Relaxed structures: Cmcm TiSi2(021) on P63/m LaBr3(10-10)

5 cells of TiSi2(021) on 4 of LaBr3(10-10), with [5-12] along [1-216]; the film is strained by +4.5% and +2.5% in the plane and −1.2% along its normal. The learned potential PET-MAD placed the film on the substrate, for up to three pairs of terminations. DFT then relaxed up to 6 Å on each side of the interface, with the rest of the substrate held and the rest of the film rigid, and the same atoms of each slab alone.

The interface (72 Br, 24 La, 80 Si and 40 Ti atoms), relaxed in r2SCAN+rVV10:
216
Lattice="9.0303 7.973 0 -9.0303 7.973 0 0 0 46.08" pbc="T T F"
Br -3.385 4.936 6.8
Br 1.13 4.936 6.8
Br -3.385 12.909 6.8
Br 1.13 12.909 6.8
Br 1.13 1.825 8.268
Br -3.385 9.798 8.268
Br 1.13 9.798 8.268
Br 5.645 9.798 8.268
La -1.125 4.005 8.582
La 3.39 4.005 8.582
La -1.125 11.978 8.582
La 3.39 11.977 8.582
Br -5.64 7.08 8.877
Br -1.125 7.08 8.877
Br 3.391 7.08 8.877
Br 7.906 7.08 8.877
Br -3.386 4.815 10.538
Br 1.129 4.815 10.538
Br -3.386 12.788 10.538
Br 1.129 12.788 10.538
La -7.902 7.946 10.817
La -3.387 7.946 10.817
La 1.128 7.946 10.817
La 5.643 7.946 10.817
Br -1.13 2.066 11.056
Br -5.645 10.039 11.056
Br -1.13 10.039 11.056
Br 3.385 10.039 11.056
Br -5.644 6.712 12.524
Br -1.129 6.712 12.524
Br 3.386 6.712 12.524
Br -1.129 14.685 12.524
Br 1.129 1.261 13.715
Br -3.386 9.234 13.715
Br 1.129 9.234 13.715
Br 5.644 9.234 13.715
Br -3.386 5.865 15.182
Br 1.129 5.865 15.182
Br 5.644 5.865 15.182
Br 1.129 13.838 15.182
La -5.644 7.973 15.421
La -1.129 7.973 15.421
La 3.386 7.973 15.421
La 7.902 7.973 15.421
Br -1.129 3.139 15.777
Br 3.386 3.14 15.777
Br -1.129 11.113 15.777
Br 3.386 11.113 15.777
Br -7.901 8.82 17.367
Br -3.386 8.82 17.367
Br 1.129 8.82 17.367
Br 5.644 8.82 17.367
La -3.386 3.987 17.723
La 1.129 3.987 17.723
La -3.386 11.96 17.723
La 1.129 11.96 17.723
Br -5.644 6.095 17.962
Br -1.129 6.095 17.962
Br 3.386 6.095 17.962
Br -1.129 14.068 17.962
Br -1.129 2.725 19.429
Br -5.644 10.698 19.429
Br -1.129 10.698 19.429
Br 3.386 10.698 19.429
Br -3.386 5.248 20.62
Br 1.129 5.248 20.62
Br 5.644 5.248 20.62
Br 1.129 13.221 20.62
Br 1.145 1.822 22.111
Br 5.628 9.795 22.111
Br -3.374 9.888 22.055
Br 1.116 9.888 22.055
La -1.129 3.966 22.234
La 3.377 3.975 22.312
La 3.396 11.948 22.312
La -1.129 12.01 22.333
Br -1.128 7.158 22.543
Br -5.631 7.119 22.656
Br 3.375 7.119 22.657
Br 7.902 7.125 22.849
Br -3.322 4.763 24.156
Br 1.065 4.763 24.156
Br -3.386 12.83 24.317
Br 1.129 12.829 24.317
La -3.318 7.996 24.531
La 1.062 7.996 24.531
La -7.755 7.943 24.729
La 5.499 7.943 24.73
Br -1.128 2.076 24.813
Br -5.572 10.1 24.881
Br -1.128 10.142 24.875
Br 3.316 10.1 24.882
Br -5.354 6.514 26.148
Br 3.098 6.514 26.148
Br -1.128 6.626 26.055
Br 7.903 7.037 26.611
Si -1.127 2.275 27.492
Si -3.015 8.945 27.728
Si 0.761 8.945 27.728
Si -6.805 8.892 27.757
Si 4.551 8.892 27.757
Si -1.126 4.432 28.227
Si -2.937 12.335 28.163
Si 0.684 12.336 28.163
Si -4.771 4.325 28.328
Si 2.518 4.324 28.328
Ti -4.809 7.069 28.798
Ti -1.127 7.122 28.761
Ti 2.555 7.069 28.798
Ti 6.142 6.982 28.862
Ti 0.635 14.956 28.862
Ti -1.127 10.439 29.079
Ti -4.773 10.454 29.066
Ti 2.52 10.455 29.066
Ti 0.725 2.566 29.159
Ti 6.051 10.539 29.159
Si 4.34 5.197 29.63
Si -2.947 5.267 29.588
Si 0.695 5.267 29.589
Si -1.127 13.094 29.625
Si 2.436 13.169 29.63
Si 7.904 8.641 29.851
Si -6.598 8.542 30.015
Si -2.96 8.544 29.993
Si 0.707 8.545 29.993
Si 4.345 8.542 30.015
Si -1.127 2.785 30.926
Si 2.51 2.825 30.901
Si -2.94 10.799 30.869
Si 0.686 10.799 30.869
Si 4.267 10.798 30.901
Si -4.753 6.059 31.233
Si -1.127 6.087 31.216
Si 2.5 6.059 31.233
Si 6.116 6.032 31.267
Si 0.661 14.005 31.268
Ti 0.652 0.745 31.89
Ti -4.747 8.718 31.877
Ti -1.127 8.731 31.872
Ti 2.494 8.718 31.877
Ti 6.125 8.718 31.89
Ti -2.93 4.241 32.162
Ti 0.677 4.241 32.162
Ti 4.301 4.229 32.188
Ti -1.127 12.176 32.185
Ti 2.476 12.202 32.188
Si -6.556 6.898 32.783
Si -2.935 6.903 32.77
Si 0.682 6.903 32.771
Si 4.303 6.898 32.783
Si -1.127 14.865 32.782
Si -1.127 2.166 33.185
Si -6.545 10.139 33.185
Si -2.933 10.139 33.185
Si 0.679 10.139 33.185
Si 4.291 10.139 33.185
Si -4.739 4.462 34
Si -1.127 4.462 34
Si 2.485 4.462 34
Si -2.933 12.435 34
Si 0.679 12.435 34
Si -8.351 7.744 34.374
Si -4.738 7.744 34.374
Si -1.126 7.744 34.374
Si 2.486 7.744 34.374
Si 6.098 7.744 34.374
Ti 0.678 2.404 34.99
Ti -4.74 10.377 34.99
Ti -1.128 10.377 34.99
Ti 2.484 10.377 34.99
Ti 6.097 10.377 34.99
Ti -6.545 5.884 35.243
Ti -2.933 5.884 35.243
Ti 0.68 5.884 35.243
Ti 4.292 5.884 35.243
Ti -1.127 13.857 35.243
Si -6.544 8.544 35.901
Si -2.932 8.544 35.901
Si 0.68 8.544 35.901
Si 4.292 8.544 35.901
Si 7.904 8.544 35.901
Si -1.129 3.783 36.317
Si 2.483 3.783 36.317
Si -2.935 11.756 36.317
Si 0.677 11.756 36.317
Si 4.29 11.756 36.317
Si -4.738 6.072 37.086
Si -1.126 6.072 37.086
Si 2.486 6.072 37.086
Si 6.099 6.072 37.086
Si 0.68 14.045 37.086
Si 0.681 1.462 37.527
Si -4.737 9.435 37.527
Si -1.125 9.435 37.527
Si 2.487 9.435 37.527
Si 6.099 9.435 37.527
Ti -2.935 4.154 38.134
Ti 0.677 4.154 38.134
Ti 4.289 4.154 38.134
Ti -1.129 12.127 38.134
Ti 2.483 12.127 38.134
Ti -6.543 7.555 38.329
Ti -2.93 7.555 38.329
Ti 0.682 7.555 38.329
Ti 4.294 7.555 38.329
Ti 7.906 7.555 38.329
Si -1.125 2.182 38.995
Si -6.543 10.155 38.995
Si -2.931 10.155 38.995
Si 0.681 10.155 38.995
Si 4.293 10.155 38.995
Si -4.737 5.895 39.381
Si -1.125 5.895 39.381
Si 2.487 5.895 39.381
Si 6.1 5.895 39.381
Si 0.681 13.868 39.381

The strained slab of Cmcm TiSi2(021) alone (80 Si and 40 Ti atoms), relaxed in r2SCAN+rVV10:
120
Lattice="9.0303 7.973 0 -9.0303 7.973 0 0 0 25.6" pbc="T T F"
Si -6.545 8.771 6.983
Si -2.933 8.771 6.983
Si 0.679 8.771 6.983
Si 4.291 8.771 6.983
Si 7.904 8.771 6.983
Si -4.739 4.471 7.299
Si -1.126 4.471 7.3
Si 2.485 4.471 7.3
Si -2.933 12.444 7.3
Si 0.68 12.444 7.299
Ti -4.739 7.077 8.044
Ti -1.127 7.077 8.044
Ti 2.485 7.077 8.044
Ti 6.097 7.077 8.044
Ti 0.679 15.05 8.044
Ti 0.679 2.475 8.261
Ti -4.739 10.448 8.261
Ti -1.127 10.448 8.261
Ti 2.485 10.448 8.261
Ti 6.098 10.448 8.261
Si -2.933 5.185 8.788
Si 0.679 5.185 8.788
Si 4.292 5.185 8.788
Si -1.127 13.158 8.788
Si 2.485 13.158 8.788
Si -6.545 8.595 9.269
Si -2.933 8.595 9.269
Si 0.68 8.595 9.269
Si 4.292 8.595 9.269
Si 7.904 8.595 9.269
Si -1.127 2.875 10.067
Si 2.485 2.875 10.067
Si -2.933 10.848 10.067
Si 0.68 10.848 10.067
Si 4.292 10.848 10.067
Si -4.739 6.059 10.456
Si -1.126 6.059 10.456
Si 2.486 6.059 10.456
Si 6.098 6.059 10.456
Si 0.68 14.032 10.456
Ti 0.68 0.758 11.117
Ti -4.739 8.731 11.117
Ti -1.126 8.731 11.117
Ti 2.486 8.731 11.117
Ti 6.098 8.731 11.117
Ti -2.933 4.246 11.386
Ti 0.679 4.246 11.386
Ti 4.292 4.246 11.386
Ti -1.127 12.219 11.386
Ti 2.486 12.219 11.386
Si -6.545 6.898 11.987
Si -2.933 6.898 11.987
Si 0.68 6.898 11.987
Si 4.292 6.898 11.987
Si -1.126 14.871 11.987
Si -1.126 2.186 12.394
Si -6.545 10.159 12.394
Si -2.933 10.159 12.394
Si 0.68 10.159 12.394
Si 4.292 10.159 12.394
Si -4.739 4.483 13.209
Si -1.127 4.483 13.209
Si 2.486 4.483 13.209
Si -2.933 12.456 13.209
Si 0.679 12.456 13.209
Si -8.351 7.764 13.583
Si -4.738 7.764 13.583
Si -1.126 7.764 13.583
Si 2.486 7.764 13.583
Si 6.098 7.764 13.583
Ti 0.679 2.425 14.199
Ti -4.74 10.398 14.199
Ti -1.127 10.398 14.199
Ti 2.485 10.398 14.199
Ti 6.097 10.398 14.199
Ti -6.545 5.904 14.452
Ti -2.932 5.904 14.452
Ti 0.68 5.904 14.452
Ti 4.292 5.904 14.452
Ti -1.126 13.877 14.452
Si -6.544 8.565 15.11
Si -2.932 8.565 15.11
Si 0.68 8.565 15.11
Si 4.293 8.565 15.11
Si 7.905 8.565 15.11
Si -1.129 3.804 15.526
Si 2.484 3.804 15.526
Si -2.935 11.777 15.526
Si 0.677 11.777 15.526
Si 4.29 11.777 15.526
Si -4.738 6.093 16.295
Si -1.125 6.093 16.295
Si 2.487 6.093 16.295
Si 6.099 6.093 16.295
Si 0.681 14.066 16.295
Si 0.681 1.483 16.736
Si -4.737 9.456 16.736
Si -1.125 9.456 16.736
Si 2.488 9.456 16.736
Si 6.1 9.456 16.736
Ti -2.935 4.174 17.343
Ti 0.677 4.174 17.343
Ti 4.289 4.174 17.343
Ti -1.129 12.148 17.343
Ti 2.483 12.148 17.343
Ti -6.542 7.576 17.538
Ti -2.93 7.576 17.538
Ti 0.682 7.576 17.538
Ti 4.294 7.576 17.538
Ti 7.906 7.576 17.538
Si -1.125 2.203 18.204
Si 2.487 2.203 18.204
Si -2.931 10.176 18.204
Si 0.681 10.176 18.204
Si 4.293 10.176 18.204
Si -4.737 5.916 18.59
Si -1.125 5.916 18.59
Si 2.488 5.916 18.59
Si 6.1 5.916 18.59
Si 0.682 13.889 18.59
